Relaxed structures: MoPd8

Films of MoPd8 with (110) faces were cut to different thicknesses. Each has the bulk's composition, and bare surfaces. Indices refer to the conventional cell of the ordered crystal (I4/mmm). On the cubic axes of the simpler crystal in which Mo and Pd aren't told apart, (110) is of the type {100}. The in-plane lattice was held at the bulk's, and all atoms relaxed.

The (110) surface of MoPd8 (I4/mmm), 5.8 Å film, relaxed in r2SCAN (VASP):
9
Lattice="3.9221 0 0 -1.961 5.8518 0 0 0 16.818" pbc="T T F"
Pd 0 0 6.507
Pd 1.961 1.915 6.544
Pd 0 3.937 6.544
Mo 1.961 0 8.409
Pd 0 1.901 8.409
Pd 1.961 3.951 8.409
Pd 0 0 10.311
Pd 1.961 1.915 10.274
Pd 0 3.937 10.274

The (110) surface of MoPd8 (I4/mmm), 5.8 Å film, relaxed in PBEsol (VASP):
9
Lattice="3.8791 0 0 -1.9395 5.8039 0 0 0 16.818" pbc="T T F"
Pd 0 0 6.528
Pd 1.94 1.906 6.558
Pd 0 3.898 6.558
Mo 1.94 0 8.409
Pd 0 1.893 8.409
Pd 1.94 3.911 8.409
Pd 0 0 10.29
Pd 1.94 1.906 10.26
Pd 0 3.898 10.26

The (110) surface of MoPd8 (I4/mmm), 11.6 Å film, relaxed in r2SCAN (VASP):
18
Lattice="3.9221 0 0 -1.961 5.8518 0 0 0 22.6226" pbc="T T F"
Pd 0 0 6.477
Pd 1.961 1.92 6.521
Pd 0 3.932 6.521
Mo 1.961 0 8.355
Pd 0 1.904 8.388
Pd 1.961 3.947 8.388
Pd 0 0 10.275
Pd 1.961 1.916 10.307
Pd 0 3.936 10.307
Pd 1.961 0 12.347
Pd 0 1.916 12.315
Pd 1.961 3.936 12.315
Pd 1.961 1.904 14.235
Pd 0 3.947 14.235
Mo 0 0 14.267
Pd 1.961 0 16.145
Pd 0 1.92 16.102
Pd 1.961 3.932 16.102

The (110) surface of MoPd8 (I4/mmm), 11.6 Å film, relaxed in PBEsol (VASP):
18
Lattice="3.8791 0 0 -1.9395 5.8039 0 0 0 22.6226" pbc="T T F"
Pd 0 0 6.526
Pd 1.94 1.912 6.562
Pd 0 3.892 6.562
Mo 1.94 0 8.38
Pd 0 1.895 8.417
Pd 1.94 3.909 8.417
Pd 0 0 10.29
Pd 1.94 1.904 10.322
Pd 0 3.9 10.322
Pd 1.94 0 12.333
Pd 0 1.904 12.3
Pd 1.94 3.9 12.3
Mo 0 0 14.242
Pd 1.94 1.895 14.205
Pd 0 3.909 14.205
Pd 1.94 0 16.097
Pd 0 1.912 16.061
Pd 1.94 3.892 16.061

The (110) surface of MoPd8 (I4/mmm), 17.4 Å film, relaxed in r2SCAN (VASP):
27
Lattice="3.9221 0 0 -1.961 5.8518 0 0 0 28.4271" pbc="T T F"
Pd 0 0 6.451
Pd 1.961 1.921 6.494
Pd 0 3.931 6.494
Mo 1.961 0 8.326
Pd 0 1.903 8.361
Pd 1.961 3.948 8.361
Pd 0 0 10.25
Pd 1.961 1.919 10.285
Pd 0 3.933 10.285
Pd 1.961 0 12.314
Pd 0 1.917 12.292
Pd 1.961 3.935 12.292
Mo 0 0 14.214
Pd 1.961 1.9 14.214
Pd 0 3.951 14.214
Pd 1.961 0 16.113
Pd 0 1.917 16.135
Pd 1.961 3.935 16.135
Pd 1.961 1.919 18.143
Pd 0 3.933 18.143
Pd 0 0 18.177
Mo 1.961 0 20.101
Pd 0 1.903 20.066
Pd 1.961 3.948 20.066
Pd 1.961 1.921 21.934
Pd 0 3.931 21.934
Pd 0 0 21.976

The (110) surface of MoPd8 (I4/mmm), 17.4 Å film, relaxed in PBEsol (VASP):
27
Lattice="3.8791 0 0 -1.9395 5.8039 0 0 0 28.4271" pbc="T T F"
Pd 0 0 6.527
Pd 1.94 1.913 6.563
Pd 0 3.891 6.563
Mo 1.94 0 8.375
Pd 0 1.894 8.418
Pd 1.94 3.91 8.418
Pd 0 0 10.29
Pd 1.94 1.907 10.326
Pd 0 3.897 10.326
Pd 1.94 0 12.328
Pd 0 1.906 12.305
Pd 1.94 3.898 12.305
Mo 0 0 14.214
Pd 1.94 1.889 14.214
Pd 0 3.915 14.214
Pd 1.94 0 16.099
Pd 0 1.906 16.122
Pd 1.94 3.898 16.122
Pd 0 0 18.137
Pd 1.94 1.907 18.102
Pd 0 3.897 18.102
Pd 0 1.894 20.009
Pd 1.94 3.91 20.009
Mo 1.94 0 20.052
Pd 0 0 21.9
Pd 1.94 1.913 21.864
Pd 0 3.891 21.864
